Relaxed surfaces of SrCaSi (Pnma)

Miller indices refer to the conventional cell with roughly a = 8.0 Å, b = 4.9 Å, c = 9.2 Å. A slab's termination, or an adsorbate's site, needn't be the most stable one. Unless it was free, the lattice is the bulk crystal's, which may come from another functional.

A (001) slab (8 Ca, 8 Si and 8 Sr atoms), relaxed in r2SCAN:
24
Lattice="4.9327 0 0 0 8.0956 0 0 0 32.3108" pbc="T T F"
Sr 3.7 0.302 7.797
Si 1.233 2.056 8.615
Ca 1.233 5.02 8.588
Ca 3.7 2.9 10.064
Si 3.7 5.969 10.16
Sr 1.233 0.081 10.982
Sr 1.233 4.144 12.269
Si 3.7 1.875 12.981
Ca 3.7 6.885 13.185
Ca 1.233 1.18 14.577
Si 1.233 6.198 14.801
Sr 3.7 3.869 15.53
Sr 3.7 7.917 16.781
Si 1.233 2.15 17.509
Ca 1.233 5.228 17.734
Ca 3.7 2.837 19.126
Si 3.7 5.922 19.329
Sr 1.233 0.096 20.041
Sr 1.233 4.129 21.329
Si 3.7 1.921 22.151
Ca 3.7 6.948 22.247
Ca 1.233 0.972 23.723
Si 1.233 6.104 23.695
Sr 3.7 4.35 24.514

A (100) slab (8 Ca, 8 Si and 8 Sr atoms), relaxed in r2SCAN:
24
Lattice="4.9327 0 0 0 9.0969 0 0 0 31.2406" pbc="T T F"
Sr 1.233 6.226 7.995
Ca 1.233 0.872 8.59
Si 3.7 8.027 9.212
Si 1.233 3.559 9.836
Ca 3.7 5.058 10.389
Sr 3.7 1.556 11.316
Sr 1.233 7.393 11.764
Ca 1.233 3.816 12.817
Si 3.7 5.512 13.48
Si 1.233 0.891 13.717
Ca 3.7 8.416 14.438
Sr 3.7 2.906 15.454
Sr 1.233 6.191 15.787
Ca 1.233 0.681 16.803
Si 3.7 8.206 17.524
Si 1.233 3.585 17.761
Ca 3.7 5.281 18.424
Sr 3.7 1.704 19.477
Sr 1.233 7.541 19.925
Ca 1.233 4.039 20.851
Si 3.7 5.538 21.405
Si 1.233 1.07 22.029
Ca 3.7 8.225 22.651
Sr 3.7 2.871 23.245

A (101) slab (8 Ca, 8 Si and 8 Sr atoms), relaxed in r2SCAN:
24
Lattice="4.9327 0 0 0 12.1775 0 0 0 25.5863" pbc="T T F"
Sr 3.7 11.191 7.498
Sr 1.233 5.992 8.124
Si 1.233 9.042 8.109
Ca 3.7 2.819 8.299
Si 1.233 1.335 8.848
Ca 3.7 8.275 9.466
Si 3.7 5.297 10.297
Ca 1.233 10.857 10.328
Ca 1.233 3.618 10.884
Sr 3.7 1.07 11.519
Sr 1.233 7.528 11.959
Si 3.7 10.017 12.049
Si 1.233 2.161 13.537
Sr 3.7 4.65 13.627
Sr 1.233 11.107 14.068
Ca 3.7 8.559 14.703
Ca 3.7 1.321 15.258
Si 1.233 6.881 15.289
Ca 1.233 3.902 16.12
Si 3.7 10.842 16.738
Ca 1.233 9.358 17.288
Si 3.7 3.136 17.478
Sr 3.7 6.186 17.462
Sr 1.233 0.987 18.088

A (102) slab (12 Ca, 12 Si and 12 Sr atoms), relaxed in r2SCAN:
36
Lattice="4.9327 0 0 0 18.5717 0 0 0 27.3069" pbc="T T F"
Ca 1.233 16.447 7.81
Sr 3.7 0.97 8.352
Ca 3.7 8.857 8.549
Sr 3.7 5.071 9.003
Si 3.7 16.452 9.368
Si 1.233 7.218 9.557
Si 1.233 2.399 9.814
Si 3.7 11.377 10.084
Sr 1.233 13.501 10.135
Ca 1.233 9.989 10.869
Sr 1.233 17.955 11.25
Ca 1.233 4.975 11.614
Ca 3.7 2.239 11.672
Sr 3.7 7.781 12.154
Ca 3.7 15.558 12.434
Sr 3.7 11.841 13.076
Si 3.7 4.74 13.336
Si 1.233 14.251 13.616
Si 3.7 18.436 13.691
Si 1.233 9.376 13.971
Sr 1.233 2.274 14.231
Ca 1.233 17.129 14.873
Sr 1.233 6.334 15.153
Ca 1.233 11.877 15.635
Ca 3.7 9.141 15.693
Sr 3.7 14.733 16.057
Ca 3.7 4.127 16.438
Sr 3.7 0.615 17.172
Si 1.233 2.738 17.223
Si 3.7 11.717 17.493
Si 3.7 6.898 17.75
Si 1.233 16.236 17.939
Sr 1.233 9.044 18.304
Ca 1.233 5.258 18.758
Sr 1.233 13.146 18.955
Ca 3.7 16.241 19.497
